Relaxed surfaces of NiPt3 (Pm-3m)

Miller indices refer to the conventional cell with roughly a = 3.9 Å. A slab's termination, or an adsorbate's site, needn't be the most stable one. Unless it was free, the lattice is the bulk crystal's, which may come from another functional.

A (111) slab (6 Ni and 18 Pt atoms), relaxed in r2SCAN:
24
Lattice="5.4458 0 0 -2.7229 4.7162 0 0 0 25.3362" pbc="T T F"
Ni 0 0 7.138
Pt -1.344 2.368 7.109
Pt 1.344 2.368 7.109
Pt 0 4.697 7.109
Ni 0 3.144 9.276
Pt 1.367 0.789 9.358
Pt 4.079 0.789 9.358
Pt 2.723 3.138 9.358
Pt 0 1.575 11.56
Ni 2.723 1.572 11.571
Pt -1.359 3.929 11.56
Pt 1.359 3.929 11.56
Ni 0 0 13.765
Pt -1.359 2.36 13.777
Pt 1.359 2.36 13.777
Pt 0 4.713 13.777
Pt 1.356 0.783 15.979
Pt 4.09 0.783 15.979
Pt 2.723 3.15 15.979
Ni 0 3.144 16.061
Pt 0 1.592 18.227
Ni 2.723 1.572 18.198
Pt -1.344 3.92 18.227
Pt 1.344 3.92 18.227

A (221) slab (16 Ni and 48 Pt atoms), relaxed in r2SCAN:
64
Lattice="5.4458 0 0 0 16.3374 0 0 0 25.7723" pbc="T T F"
Pt 1.325 2.086 7.309
Pt 4.121 2.086 7.309
Pt 2.723 16.183 7.829
Ni 0 16.205 7.886
Pt 1.374 14.022 8.48
Pt 4.072 14.022 8.48
Ni 0 3.571 9.036
Pt 2.723 3.614 9.037
Pt 0 11.767 9.076
Ni 2.723 11.795 9.101
Pt 1.35 9.556 9.661
Pt 4.096 9.556 9.661
Pt 1.377 1.292 9.812
Pt 4.069 1.292 9.812
Ni 0 7.328 10.229
Pt 2.723 7.285 10.244
Ni 2.723 15.363 10.386
Pt 0 15.385 10.469
Pt 1.346 5.058 10.753
Pt 4.1 5.058 10.753
Pt 1.358 13.156 11.054
Pt 4.088 13.156 11.054
Pt 0 2.747 11.611
Ni 2.723 2.768 11.582
Ni 0 10.88 11.555
Pt 2.723 10.895 11.649
Pt 1.369 8.631 12.215
Pt 4.077 8.631 12.215
Pt 1.361 0.428 12.331
Pt 4.085 0.428 12.331
Ni 2.723 6.346 12.724
Pt 0 6.351 12.761
Ni 0 14.53 13.048
Pt 2.723 14.525 13.011
Pt 1.362 4.11 13.441
Pt 4.084 4.11 13.441
Pt 1.354 12.245 13.556
Pt 4.092 12.245 13.556
Pt 0 9.981 14.122
Ni 0 1.77 14.191
Pt 2.723 1.79 14.163
Ni 2.723 9.996 14.216
Pt 1.365 7.72 14.717
Pt 4.081 7.72 14.717
Pt 1.377 15.818 15.019
Pt 4.069 15.818 15.019
Pt 2.723 5.491 15.303
Ni 0 5.514 15.386
Ni 2.723 13.548 15.543
Pt 0 13.59 15.528
Pt 1.346 3.247 15.96
Pt 4.1 3.247 15.96
Pt 1.373 11.319 16.111
Pt 4.073 11.319 16.111
Pt 0 0.924 16.735
Ni 2.723 0.967 16.737
Ni 0 9.081 16.671
Pt 2.723 9.108 16.696
Pt 1.349 6.854 17.292
Pt 4.096 6.854 17.292
Pt 0 4.693 17.943
Ni 2.723 4.671 17.887
Pt 1.398 2.452 18.463
Pt 4.048 2.452 18.463

A (211) slab (14 Ni and 42 Pt atoms), relaxed in r2SCAN:
56
Lattice="5.4458 0 0 0 13.3394 0 0 0 25.2245" pbc="T T F"
Pt 2.723 11.055 7.246
Ni 0 10.975 7.331
Pt 1.358 8.828 7.93
Pt 4.088 8.828 7.93
Pt 1.347 2.125 8.034
Pt 4.099 2.125 8.034
Pt 0 13.263 8.521
Ni 2.723 13.326 8.619
Pt 0 6.711 8.683
Ni 2.723 6.674 8.691
Pt 1.372 4.49 9.34
Pt 4.074 4.49 9.34
Pt 1.373 11.156 9.538
Pt 4.073 11.156 9.538
Ni 0 2.258 10.226
Ni 0 8.863 10.233
Pt 2.723 2.296 10.286
Pt 2.723 8.901 10.315
Pt 1.351 0.031 11.048
Pt 4.095 0.031 11.048
Pt 1.371 6.644 11.047
Pt 4.075 6.644 11.047
Pt 0 4.477 11.815
Ni 2.723 4.472 11.785
Pt 0 11.101 11.836
Ni 2.723 11.117 11.847
Pt 1.362 2.252 12.584
Pt 4.084 2.252 12.584
Pt 1.361 8.864 12.641
Pt 4.085 8.864 12.641
Pt 2.723 0.015 13.388
Ni 0 6.644 13.439
Pt 2.723 6.639 13.409
Ni 0 13.337 13.377
Pt 1.352 4.473 14.176
Pt 4.094 4.473 14.176
Pt 1.372 11.085 14.176
Pt 4.074 11.085 14.176
Pt 0 2.216 14.909
Pt 0 8.82 14.939
Ni 2.723 2.253 14.992
Ni 2.723 8.859 14.999
Pt 1.35 13.3 15.686
Pt 4.096 13.3 15.686
Pt 1.351 6.627 15.885
Pt 4.095 6.627 15.885
Ni 0 4.443 16.533
Pt 2.723 4.406 16.541
Ni 0 11.13 16.606
Pt 2.723 11.193 16.704
Pt 1.376 8.992 17.191
Pt 4.07 8.992 17.191
Pt 1.365 2.288 17.294
Pt 4.081 2.288 17.294
Ni 2.723 0.141 17.892
Pt 0 0.061 17.977
